Relaxed structures: Fm-3m Ni(100) on P21/c Pd7Se2(001)

5 cells of Ni(100) on 1 of Pd7Se2(001), with [031] along [010]; the film is strained by +1.5% and −2.2% in the plane and +0.4% along its normal. The learned potential PET-MAD placed the film on the substrate, for up to three pairs of terminations. DFT then relaxed up to 6 Å on each side of the interface, with the rest of the substrate held and the rest of the film rigid, and the same atoms of each slab alone.

The interface (Ni35Pd21Se6), relaxed in r2SCAN+rVV10:
62
Lattice="5.3641 0 0 0 5.5676 0 0 0 38.4" pbc="T T F"
Se 4.343 0.734 6.564
Pd 0.04 2.848 7.281
Pd 2.725 2.048 7.76
Pd 0.826 0.006 7.941
Pd 3.553 4.781 8.426
Se 1.523 3.588 9.251
Pd 4.818 1.934 9.714
Pd 2.137 0.941 10.21
Pd 5.297 4.821 10.716
Pd 2.966 3.422 11.311
Se 3.905 0.992 11.9
Pd 0.531 2.441 12.16
Pd 1.84 5.489 12.712
Pd 4.522 4.734 13.513
Pd 3.213 2.215 14.065
Se 1.223 3.664 14.325
Pd 0.371 1.31 14.682
Pd 2.732 5.379 15.408
Pd 4.724 3.48 16.15
Pd 1.951 2.614 16.668
Pd 0.706 0.11 17.099
Se 3.967 1.273 17.081
Pd 3.074 4.692 18.064
Pd 4.561 2.671 19.245
Pd 2.197 1.321 19.354
Se 1.423 3.7 19.549
Pd 5.127 0.048 19.567
Ni 3.691 0.757 21.438
Ni 0.489 1.828 21.392
Ni 2.681 2.95 21.387
Ni 1.601 5.191 21.383
Ni 4.764 4.058 21.47
Ni 5.32 0.174 23.128
Ni 2.098 1.285 23.136
Ni 4.258 2.401 23.142
Ni 1.048 3.498 23.133
Ni 3.166 4.628 23.142
Ni 3.716 0.723 24.875
Ni 0.497 1.841 24.881
Ni 2.644 2.953 24.877
Ni 4.794 4.067 24.867
Ni 1.568 5.184 24.873
Ni 5.327 0.17 26.615
Ni 2.108 1.284 26.615
Ni 4.254 2.397 26.615
Ni 1.036 3.511 26.615
Ni 3.181 4.624 26.615
Ni 3.718 0.727 28.356
Ni 0.499 1.84 28.356
Ni 2.645 2.954 28.356
Ni 4.79 4.067 28.356
Ni 1.572 5.181 28.356
Ni 5.327 0.17 30.097
Ni 2.108 1.284 30.097
Ni 4.254 2.397 30.097
Ni 1.036 3.511 30.097
Ni 3.181 4.624 30.097
Ni 3.718 0.727 31.838
Ni 0.499 1.84 31.838
Ni 2.645 2.954 31.838
Ni 4.79 4.067 31.838
Ni 1.572 5.181 31.838

The strained slab of Fm-3m Ni(100) alone (Ni35), relaxed in r2SCAN+rVV10:
35
Lattice="5.3641 0 0 0 5.5676 0 0 0 24" pbc="T T F"
Ni 3.719 0.728 6.822
Ni 0.501 1.841 6.822
Ni 2.647 2.955 6.822
Ni 4.792 4.068 6.822
Ni 1.574 5.182 6.822
Ni 5.329 0.171 8.503
Ni 2.11 1.285 8.503
Ni 4.256 2.398 8.503
Ni 1.037 3.512 8.503
Ni 3.183 4.625 8.503
Ni 3.719 0.728 10.258
Ni 0.501 1.841 10.259
Ni 2.647 2.955 10.259
Ni 4.792 4.069 10.258
Ni 1.574 5.182 10.259
Ni 5.329 0.171 12
Ni 2.11 1.285 12
Ni 4.256 2.398 12
Ni 1.037 3.512 12
Ni 3.183 4.625 12
Ni 3.719 0.728 13.741
Ni 0.501 1.841 13.741
Ni 2.647 2.955 13.741
Ni 4.792 4.069 13.741
Ni 1.574 5.182 13.741
Ni 5.329 0.171 15.482
Ni 2.11 1.285 15.482
Ni 4.256 2.398 15.482
Ni 1.037 3.512 15.482
Ni 3.183 4.625 15.482
Ni 3.719 0.728 17.223
Ni 0.501 1.841 17.223
Ni 2.647 2.955 17.223
Ni 4.792 4.069 17.223
Ni 1.574 5.182 17.223

The interface (Ni35Pd21Se6), relaxed in r2SCAN+rVV10:
62
Lattice="5.3641 0 0 0 5.5676 0 0 0 38.4" pbc="T T F"
Se 4.438 0.881 6.708
Pd 2.882 4.628 6.93
Pd 5.252 3.014 7.66
Pd 2.645 1.944 8.014
Pd 0.594 0.015 8.395
Pd 3.463 4.618 9.438
Se 1.393 3.397 9.647
Pd 4.702 1.877 10.103
Pd 2.043 1.083 10.63
Pd 0.065 4.825 11.224
Pd 3.115 3.37 11.911
Se 3.905 0.992 12.36
Pd 0.531 2.441 12.62
Pd 1.84 5.489 13.172
Pd 4.522 4.734 13.973
Pd 3.213 2.215 14.525
Se 1.224 3.668 14.798
Pd 0.382 1.25 15.276
Pd 2.707 5.349 15.917
Pd 4.739 3.609 16.605
Pd 2.036 2.824 17.07
Se 4.131 1.245 17.205
Pd 0.885 0.025 17.856
Pd 5.221 2.345 19.205
Pd 4.013 4.814 19.154
Pd 2.645 1.532 19.378
Se 1.719 3.946 19.486
Ni 3.386 3.152 21.248
Ni 0.144 4.255 21.233
Ni 4.446 0.9 21.253
Ni 2.297 5.399 21.274
Ni 1.189 2.01 21.363
Ni 0.669 0.355 23.004
Ni 2.83 1.482 22.997
Ni 4.959 2.584 23
Ni 1.752 3.723 22.999
Ni 3.906 4.811 22.985
Ni 4.431 0.925 24.736
Ni 1.216 2.038 24.73
Ni 3.356 3.154 24.736
Ni 0.137 4.263 24.732
Ni 2.289 5.377 24.735
Ni 0.677 0.369 26.474
Ni 2.822 1.482 26.474
Ni 4.968 2.596 26.474
Ni 1.75 3.709 26.474
Ni 3.895 4.823 26.474
Ni 4.432 0.925 28.216
Ni 1.213 2.039 28.216
Ni 3.359 3.152 28.216
Ni 0.14 4.266 28.216
Ni 2.286 5.379 28.216
Ni 0.677 0.369 29.957
Ni 2.822 1.482 29.957
Ni 4.968 2.596 29.957
Ni 1.75 3.709 29.957
Ni 3.895 4.823 29.957
Ni 4.432 0.925 31.698
Ni 1.213 2.039 31.698
Ni 3.359 3.152 31.698
Ni 0.14 4.266 31.698
Ni 2.286 5.379 31.698
